Relaxed structures from a DFT study of the aqueous cleavage of the Si-N bond of SiH(OH)2-NHSiH3 (a cluster model of silicon nitride) by OH⁻; 3 further explicit waters

They can include metastable forms and fragments. Learned potentials proposed many of the starting structures.

The reactants' complex (14 H, 1 N, 6 O and 2 Si atoms, charge -1, singlet), relaxed in B3LYP-D4 in a continuum of water:
23
pbc="F F F"
O -0.666 -0.332 1.927
Si 0.267 -1.416 1.074
O 1.662 -0.837 0.553
N -0.76 -1.953 -0.227
Si -2.414 -1.573 -0.509
O -0.516 1.964 -1.524
O 1.598 0.282 -1.804
O 2.468 1.477 1.492
O -0.169 2.275 1.218
H -0.564 0.622 1.68
H 0.468 -2.541 2.031
H -0.309 -2.506 -0.957
H 0.225 1.32 -1.68
H -2.646 -0.145 -0.872
H -2.901 -2.403 -1.642
H -3.263 -1.846 0.681
H -1.326 1.437 -1.605
H 1.454 -0.415 -2.46
H 1.622 -0.194 -0.907
H 2.205 0.567 1.137
H 3.079 1.841 0.834
H -0.321 2.236 0.244
H 0.804 2.139 1.316

The products' complex (14 H, 1 N, 6 O and 2 Si atoms, charge -1, singlet), relaxed in B3LYP-D4 in a continuum of water:
23
pbc="F F F"
O 1.021 -1.488 -0.684
Si -0.047 -2.293 0.186
O -0.366 -1.568 1.647
N 0.536 1.06 1.938
Si -0.563 2.183 1.196
O -1.493 -2.533 -0.607
O 0.237 0.164 -2.527
O 2.878 0.084 0.281
O -2.379 -0.252 -1.918
H 0.565 -0.472 -1.803
H 0.367 -3.681 0.524
H -0.062 -0.625 1.767
H 0.731 1.212 2.93
H -1.825 2.175 1.977
H -0.822 1.723 -0.188
H -0.072 3.588 1.133
H -1.88 -1.74 -1.052
H 0.515 1.045 -2.234
H 1.426 0.904 1.445
H 3.153 0.632 -0.468
H 2.174 -0.537 -0.093
H -2.635 0.417 -1.263
H -1.456 0.001 -2.186

An intermediate (14 H, 1 N, 6 O and 2 Si atoms, charge -1, singlet), relaxed in B3LYP-D4 in a continuum of water:
23
pbc="F F F"
O 1.635 0.983 -0.172
Si 0.907 -0.177 0.991
O 1.251 -1.467 -0.085
N -0.624 0.685 0.861
Si -1.838 0.651 2.094
O 0.107 -1.293 2.151
O 0.634 1.534 -2.576
O 0.402 -1.248 -2.696
O -2.032 -0.785 -1.295
H 2.58 0.823 -0.298
H 1.976 0.133 1.995
H 0.947 -2.311 0.282
H -0.607 1.536 0.301
H -2.678 -0.573 2.081
H -1.341 0.858 3.479
H -2.755 1.792 1.799
H 0.666 -1.494 2.913
H 1.022 1.369 -1.666
H 1.338 1.976 -3.074
H 0.773 -1.373 -1.789
H 0.507 -0.282 -2.846
H -1.58 -0.315 -0.558
H -1.288 -1.022 -1.89

An intermediate (14 H, 1 N, 6 O and 2 Si atoms, charge -1, singlet), relaxed in B3LYP-D4 in a continuum of water:
23
pbc="F F F"
O 0.273 -2.243 -2.5
Si 0.563 -1.122 -1.215
O -0.556 -1.877 -0.205
N 0.881 0.089 0.514
Si 1.188 -0.824 2.004
O -1.232 1.965 0.93
O -2.661 -0.247 0.818
O 0.144 0.236 -2.069
O 0.054 2.788 -1.097
H 0.794 -2.072 -3.297
H 2.008 -1.412 -1.05
H -0.96 -2.658 -0.615
H 1.686 0.679 0.278
H 2.032 -0.016 2.919
H -0.104 -1.114 2.658
H 1.909 -2.074 1.677
H -1.986 -0.87 0.481
H 0.085 0.758 0.678
H -2.153 0.618 0.91
H 0.159 1.143 -1.673
H -1.081 2.41 1.776
H -0.543 3.292 -1.668
H -0.497 2.552 -0.252
